Relaxed structures: In0.5Al0.3125Ga0.1875As/GaAs0.3125Sb0.6875 on InP(001)

Each layer is strained to the substrate's lattice, and an alloy is one quasirandom cell.

A superlattice of the two layers (Al9As33Ga29In10Sb15), relaxed in r2SCAN:
96
Lattice="8.3226 0 0 0 8.3226 0 0 0 35.6764" pbc="T T T"
Al 0.038 4.19 0.608
Al 4.127 4.278 0.686
Al 4.141 8.202 0.75
In 0.022 8.303 0.694
As 6.259 4.263 1.974
As 2.067 4.173 2.082
As 6.149 8.214 2.147
As 2.177 8.307 2.227
Al 2.113 2.115 3.532
In 6.202 2.125 3.546
Ga 2.089 6.201 3.546
Ga 6.232 6.19 3.532
As 0.111 2.08 4.948
As 4.161 6.124 4.947
As 8.32 6.228 4.877
As 4.039 2.19 5.062
In 0.038 4.182 6.509
Al 4.128 4.192 6.491
In 0.04 8.288 6.502
In 4.127 8.282 6.487
As 6.13 4.161 7.908
As 6.241 0.007 8.029
As 2.198 4.263 8.026
As 2.089 8.217 8.147
In 2.12 2.118 9.57
In 6.197 2.125 9.562
Ga 2.12 6.198 9.559
In 6.204 6.205 9.553
As 0.104 6.117 10.978
As 8.317 2.204 11.1
As 4.056 6.23 11.105
As 4.162 2.085 11.228
Al 0.031 4.201 12.526
Al 4.134 4.193 12.539
In 0.04 8.284 12.475
Al 4.122 8.286 12.514
As 6.243 4.275 13.87
As 6.15 8.208 13.893
As 2.174 0.004 14.019
As 2.082 4.16 13.959
Al 2.093 2.091 15.373
In 6.226 2.071 15.353
Ga 2.103 6.232 15.361
Ga 6.216 6.251 15.37
As 0.012 6.267 16.712
As 0.099 2.056 16.82
As 4.146 6.247 16.793
As 4.057 2.07 16.857
Ga 0.017 4.202 18.089
Ga 4.141 4.172 18.165
Ga 0.088 8.281 18.198
Ga 4.062 8.309 18.247
Sb 2.049 4.193 19.711
Sb 6.27 4.183 19.684
As 2.052 8.281 19.714
Sb 6.259 8.307 19.731
Ga 1.989 1.988 21.137
Ga 6.353 2.106 21.254
Ga 6.247 6.224 21.331
Ga 2.069 6.321 21.252
As 0.045 2.083 22.674
Sb 4.135 2.084 22.663
As 0.024 6.244 22.688
As 4.132 6.235 22.683
Ga 0.007 0.002 24.045
Ga 0.092 4.168 24.11
Ga 4.161 8.229 24.113
Ga 4.06 4.249 24.179
As 2.063 4.185 25.636
Sb 2.067 8.315 25.649
Sb 6.261 8.311 25.649
Sb 6.251 4.18 25.668
Ga 2.079 2.188 27.114
Ga 2.065 6.149 27.137
Ga 6.241 2.065 27.233
Ga 6.258 6.266 27.26
Sb 0.037 2.082 28.777
Sb 4.121 2.073 28.768
Sb 0.042 6.247 28.783
Sb 4.122 6.252 28.776
Ga 4.167 4.158 30.328
Ga 8.317 4.174 30.338
Ga 4.04 0.005 30.417
Ga 0.12 8.313 30.395
Sb 2.083 4.163 31.886
Sb 6.24 4.176 31.909
As 2.063 8.313 31.929
Sb 6.258 8.313 31.888
Ga 2.015 2.004 33.38
Ga 2.088 6.307 33.418
Ga 6.332 2.08 33.455
Ga 6.225 6.248 33.517
As 0.029 6.181 34.82
As 0.03 2.148 34.858
Sb 4.153 2.054 34.926
As 4.122 6.268 34.894
